Relaxed crystal structures

Zr9C4O2 (P-3c1), relaxed in r2SCAN:
{"group": "P-3c1", "cell": {"a": 5.72, "c": 15.966}, "sites": [["Zr", "6f", 0.3272, 0, 0.25], ["Zr", "12g", 0.0089, 0.3422, 0.5825], ["C", "4d", "1/3", "2/3", 0.1737], ["C", "4d", "1/3", "2/3", 0.4949], ["O", "4c", 0, 0, 0.1646]]}

ZrO2 (C2/m), relaxed in r2SCAN:
{"group": "C2/m", "cell": {"a": 13.261, "b": 3.986, "c": 7.058, "beta": 107.16}, "sites": [["Zr", "4i", 0.1925, 0, 0.2875], ["Zr", "4i", 0.101, 0, 0.7117], ["O", "4i", 0.1295, 0, 0.0044], ["O", "4i", 0.2604, 0, 0.646], ["O", "4i", 0.0589, 0, 0.3781], ["O", "4i", 0.3559, 0, 0.2902]]}

NaZr6C3O6 (P-31m), relaxed in r2SCAN:
{"group": "P-31m", "cell": {"a": 5.667, "c": 8.343}, "sites": [["Na", "1b", 0, 0, 0.5], ["Zr", "6k", 0.3352, 0, 0.1646], ["C", "1a", 0, 0, 0], ["C", "2c", "1/3", "2/3", 0], ["O", "6k", 0.6759, 0, 0.2888]]}

CaZr12C8O8 (R-3m), relaxed in r2SCAN:
{"group": "R-3m", "cell": {"a": 6.576, "c": 32.922}, "sites": [["Ca", "3a", 0, 0, 0], ["Zr", "18h", 0.1687, 0.8313, 0.0845], ["Zr", "6c", 0, 0, 0.2512], ["Zr", "3b", 0, 0, 0.5], ["Zr", "9d", 0.5, 0, 0.5], ["C", "6c", 0, 0, 0.1254], ["C", "18h", 0.5021, 0.4979, 0.1239], ["O", "18h", 0.8427, 0.1573, 0.0503], ["O", "6c", 0, 0, 0.3876]]}

YZr12C8O8 (R-3m), relaxed in r2SCAN:
{"group": "R-3m", "cell": {"a": 6.577, "c": 32.574}, "sites": [["Y", "3a", 0, 0, 0], ["Zr", "18h", 0.1697, 0.8303, 0.0843], ["Zr", "6c", 0, 0, 0.2511], ["Zr", "3b", 0, 0, 0.5], ["Zr", "9d", 0.5, 0, 0.5], ["C", "6c", 0, 0, 0.125], ["C", "18h", 0.5028, 0.4972, 0.1231], ["O", "18h", 0.8475, 0.1525, 0.0473], ["O", "6c", 0, 0, 0.3865]]}

MgZr12C8O8 (R-3m), relaxed in r2SCAN:
{"group": "R-3m", "cell": {"a": 6.584, "c": 30.859}, "sites": [["Mg", "3a", 0, 0, 0], ["Zr", "18h", 0.169, 0.831, 0.079], ["Zr", "6c", 0, 0, 0.2568], ["Zr", "3b", 0, 0, 0.5], ["Zr", "9d", 0.5, 0, 0.5], ["C", "6c", 0, 0, 0.1231], ["C", "18h", 0.5028, 0.4972, 0.1209], ["O", "18h", 0.8476, 0.1524, 0.0426], ["O", "6c", 0, 0, 0.3806]]}

LuZr12C8O8 (R-3m), relaxed in r2SCAN:
{"group": "R-3m", "cell": {"a": 6.58, "c": 32.14}, "sites": [["Lu", "3a", 0, 0, 0], ["Zr", "18h", 0.1698, 0.8302, 0.0832], ["Zr", "6c", 0, 0, 0.2522], ["Zr", "3b", 0, 0, 0.5], ["Zr", "9d", 0.5, 0, 0.5], ["C", "6c", 0, 0, 0.1245], ["C", "18h", 0.503, 0.497, 0.1225], ["O", "18h", 0.8485, 0.1515, 0.0457], ["O", "6c", 0, 0, 0.3851]]}

CaSc2Zr10C8O8 (R-3m), relaxed in r2SCAN:
{"group": "R-3m", "cell": {"a": 6.575, "c": 32.907}, "sites": [["Ca", "3a", 0, 0, 0], ["Zr", "18h", 0.1688, 0.8312, 0.0841], ["Sc", "6c", 0, 0, 0.2544], ["Zr", "3b", 0, 0, 0.5], ["Zr", "9d", 0.5, 0, 0.5], ["C", "6c", 0, 0, 0.126], ["C", "18h", 0.4999, 0.5001, 0.1245], ["O", "18h", 0.8436, 0.1564, 0.0508], ["O", "6c", 0, 0, 0.3879]]}

CaSc2Zr6C4O8 (P-3m1), relaxed in r2SCAN:
{"group": "P-3m1", "cell": {"a": 6.542, "c": 8.219}, "sites": [["Ca", "1a", 0, 0, 0], ["Zr", "6i", 0.1695, 0.8305, 0.3382], ["Sc", "2d", "2/3", "1/3", 0.3114], ["C", "1b", 0, 0, 0.5], ["C", "3f", 0.5, 0, 0.5], ["O", "6i", 0.8426, 0.1574, 0.2029], ["O", "2d", "1/3", "2/3", 0.2188]]}

YHf2Zr10C8O8 (R-3m), relaxed in r2SCAN:
{"group": "R-3m", "cell": {"a": 6.558, "c": 32.485}, "sites": [["Y", "3a", 0, 0, 0], ["Zr", "18h", 0.1699, 0.8301, 0.0843], ["Hf", "6c", 0, 0, 0.2512], ["Zr", "3b", 0, 0, 0.5], ["Zr", "9d", 0.5, 0, 0.5], ["C", "6c", 0, 0, 0.1247], ["C", "18h", 0.5034, 0.4966, 0.1228], ["O", "18h", 0.8447, 0.1553, 0.0471], ["O", "6c", 0, 0, 0.386]]}

YHf2Zr10C8O8 (C2/m), relaxed in r2SCAN:
{"group": "C2/m", "cell": {"a": 11.366, "b": 6.561, "c": 11.473, "beta": 109.2}, "sites": [["Y", "2a", 0, 0, 0], ["Zr", "4i", 0.2543, 0, 0.2536], ["Zr", "8j", 1.0004, 0.2544, 0.2543], ["Zr", "4i", 0.2505, 0, 0.7533], ["Zr", "2d", 0, 0.5, 0.5], ["Zr", "2c", 0, 0, 0.5], ["Hf", "4f", 0.25, 0.25, 0.5], ["C", "4i", 0.1267, 0, 0.3764], ["C", "4i", 0.6274, 0, 0.3715], ["C", "8j", 0.8713, 0.2459, 0.3703], ["O", "4i", 0.8948, 0, 0.1427], ["O", "8j", 0.1237, 0.2294, 0.1419], ["O", "4i", 0.3876, 0, 0.1598]]}

YHf2Zr10C8O8 (C2/m), relaxed in r2SCAN:
{"group": "C2/m", "cell": {"a": 11.366, "b": 6.561, "c": 10.993, "beta": 99.95}, "sites": [["Y", "2a", 0, 0, 0], ["Zr", "4i", 0.873, 0, 0.2542], ["Zr", "8j", 0.127, 0.2542, 0.2542], ["Zr", "4i", 0.3739, 0, 0.246], ["Zr", "4i", 0.7503, 0, 0.5021], ["Hf", "4h", 0, 0.2502, 0.5], ["C", "4i", 0.0617, 0, 0.3758], ["C", "4i", 0.5583, 0, 0.3717], ["C", "8j", 0.3141, 0.2453, 0.3702], ["O", "4i", 0.177, 0, 0.1427], ["O", "8j", 0.9475, 0.2301, 0.1418], ["O", "4i", 0.6923, 0, 0.1596]]}
